Relaxed crystal structures

Mo4Fe2C (Fd-3m), relaxed in r2SCAN:
{"group": "Fd-3m", "origin": 2, "cell": {"a": 11.342}, "sites": [["Mo", "16c", 0, 0, 0], ["Mo", "48f", 0.4353, 0.125, 0.125], ["Fe", "32e", 0.2088, 0.2088, 0.2088], ["C", "16d", 0.5, 0.5, 0.5]]}

Nb2FeC (P63/mmc), relaxed in r2SCAN:
{"group": "P6_3/mmc", "cell": {"a": 3.1, "c": 13.407}, "sites": [["Nb", "4f", "1/3", "2/3", 0.0939], ["Fe", "2d", "1/3", "2/3", 0.75], ["C", "2a", 0, 0, 0]]}

Mo2FeB2 (P4/mbm), relaxed in r2SCAN:
{"group": "P4/mbm", "cell": {"a": 5.797, "c": 3.13}, "sites": [["Fe", "2a", 0, 0, 0], ["Mo", "4h", 0.1775, 0.6775, 0.5], ["B", "4g", 0.3889, 0.8889, 0]]}

YFeC (P42/mmc), relaxed in r2SCAN:
{"group": "P4_2/mmc", "cell": {"a": 3.717, "c": 6.932}, "sites": [["Y", "2e", 0, 0, 0.25], ["Fe", "2b", 0.5, 0.5, 0], ["C", "2c", 0, 0.5, 0]]}

MoFeGe3 (P-4c2), relaxed in r2SCAN:
{"group": "P-4c2", "cell": {"a": 5.749, "c": 9.572}, "sites": [["Mo", "2b", 0.5, 0.5, 0.25], ["Mo", "2c", 0, 0, 0], ["Fe", "4i", 0, 0.5, 0.121], ["Ge", "4e", 0.1705, 0.1705, 0.25], ["Ge", "8j", 0.2172, 0.3477, 0.9172]]}

MoFeAl4 (P6422), relaxed in r2SCAN:
{"group": "P6_422", "cell": {"a": 4.738, "c": 13.367}, "sites": [["Fe", "3c", 0.5, 0, 0], ["Mo", "3d", 0.5, 0, 0.5], ["Al", "6i", 0.169, 0.338, 0], ["Al", "6j", 0.1706, 0.3412, 0.5]]}

MoFeGa6 (P41212), relaxed in r2SCAN:
{"group": "P4_12_12", "cell": {"a": 6.351, "c": 14.083}, "sites": [["Fe", "4a", 0.3508, 0.3508, 0], ["Mo", "4a", 0.6355, 0.6355, 0], ["Ga", "8b", 0.0023, 0.4839, 0.0004], ["Ga", "8b", 0.1725, 0.166, 0.1291], ["Ga", "8b", 0.8416, 0.8371, 0.1251]]}

MoFe3Si6 (P-4c2), relaxed in r2SCAN:
{"group": "P-4c2", "cell": {"a": 5.371, "c": 8.909}, "sites": [["Fe", "2b", 0.5, 0.5, 0.25], ["Mo", "2c", 0, 0, 0], ["Fe", "4i", 0, 0.5, 0.1187], ["Si", "4e", 0.1753, 0.1753, 0.25], ["Si", "8j", 0.2137, 0.3669, 0.9048]]}

FePd6C (R-3), relaxed in r2SCAN:
{"group": "R-3", "cell": {"a": 7.432, "c": 6.942}, "sites": [["Fe", "3a", 0, 0, 0], ["C", "3b", 0, 0, 0.5], ["Pd", "18f", 0.2424, 0.0544, 0.3272]]}

MoFeNi6 (P-6m2), relaxed in r2SCAN:
{"group": "P-6m2", "cell": {"a": 5.021, "c": 4.122}, "sites": [["Mo", "1c", "1/3", "2/3", 0], ["Fe", "1f", "2/3", "1/3", 0.5], ["Ni", "3j", 0.8357, 0.1643, 0], ["Ni", "3k", 0.1634, 0.8366, 0.5]]}

MoFeP2 (P63/mmc), relaxed in r2SCAN:
{"group": "P6_3/mmc", "cell": {"a": 3.24, "c": 11.803}, "sites": [["Fe", "2a", 0, 0, 0], ["Mo", "2b", 0, 0, 0.25], ["P", "4f", "1/3", "2/3", 0.1164]]}

FeMoN2 (P63/mmc), relaxed in r2SCAN:
{"group": "P6_3/mmc", "cell": {"a": 2.865, "c": 10.928}, "sites": [["Fe", "2a", 0, 0, 0], ["Mo", "2b", 0, 0, 0.25], ["N", "4f", "1/3", "2/3", 0.1303]]}

Fe2Mo3N6 (P-31m), relaxed in r2SCAN:
{"group": "P-31m", "cell": {"a": 4.97, "c": 10.434}, "sites": [["Fe", "1a", 0, 0, 0], ["Fe", "2c", "1/3", "2/3", 0], ["Fe", "1b", 0, 0, 0.5], ["Mo", "2e", 0, 0, 0.2523], ["Mo", "4h", "1/3", "2/3", 0.2665], ["N", "6k", 0.3396, 0, 0.1336], ["N", "6k", 0.3182, 0, 0.3776]]}

Fe4Mo7N12 (P1), relaxed in r2SCAN:
{"group": "P1", "cell": {"a": 4.955, "b": 4.955, "c": 10.896, "alpha": 90.01, "beta": 90.02, "gamma": 119.99}, "sites": [["Fe", "1a", 0, 0, 0], ["Fe", "1a", 0.004, 0.9765, 0.4998], ["Fe", "1a", 0.3088, 0.674, 0.4998], ["Fe", "1a", 0.7026, 0.3728, 0.4997], ["Mo", "1a", 0.0042, 0.0077, 0.2484], ["Mo", "1a", 0.004, 0.0088, 0.7519], ["Mo", "1a", 0.338, 0.6741, 0.2431], ["Mo", "1a", 0.3392, 0.674, 0.7572], ["Mo", "1a", 0.6685, 0.3383, 0.7487], ["Mo", "1a", 0.6701, 0.3395, 0.2515], ["Mo", "1a", 0.6713, 0.3412, 0.9999], ["N", "1a", 0.0073, 0.3418, 0.368], ["N", "1a", 0.0074, 0.6752, 0.6362], ["N", "1a", 0.3358, 0.3417, 0.6306], ["N", "1a", 0.3366, 0.0047, 0.3679], ["N", "1a", 0.3425, 0.0146, 0.1292], ["N", "1a", 0.3428, 0.3384, 0.8707], ["N", "1a", 0.6693, 0.0042, 0.6306], ["N", "1a", 0.6694, 0.6753, 0.3679], ["N", "1a", 0.6731, 0.0147, 0.871], ["N", "1a", 0.673, 0.6686, 0.1292], ["N", "1a", 0.9966, 0.3385, 0.1295], ["N", "1a", 0.9965, 0.6687, 0.8713]]}

Fe2Mo3N6 (P6322), relaxed in r2SCAN:
{"group": "P6_322", "cell": {"a": 4.979, "c": 10.445}, "sites": [["Fe", "2b", 0, 0, 0.25], ["Fe", "2c", "1/3", "2/3", 0.25], ["Mo", "2a", 0, 0, 0], ["Mo", "4f", "1/3", "2/3", 0.9917], ["N", "12i", 0.3251, 0.9886, 0.1222]]}

Fe2Mo3N6 (Cm), relaxed in r2SCAN:
{"group": "Cm", "cell": {"a": 5.098, "b": 8.92, "c": 5.261, "beta": 108.01}, "sites": [["Fe", "4b", 0, 0.1699, 0], ["Mo", "2a", 0.0267, 0, 0.4864], ["Mo", "4b", 0.4711, 0.1442, 0.4878], ["N", "2a", 0.2352, 0, 0.2005], ["N", "2a", 0.7455, 0, 0.7295], ["N", "4b", 0.2598, 0.327, 0.2527], ["N", "4b", 0.7328, 0.3262, 0.7262]]}

Fe2Mo3N6 (P63/mcm), relaxed in r2SCAN:
{"group": "P6_3/mcm", "cell": {"a": 4.971, "c": 10.497}, "sites": [["Fe", "4d", "1/3", "2/3", 0], ["Mo", "2a", 0, 0, 0.25], ["Mo", "4c", "1/3", "2/3", 0.25], ["N", "12k", 0.3384, 0, 0.128]]}
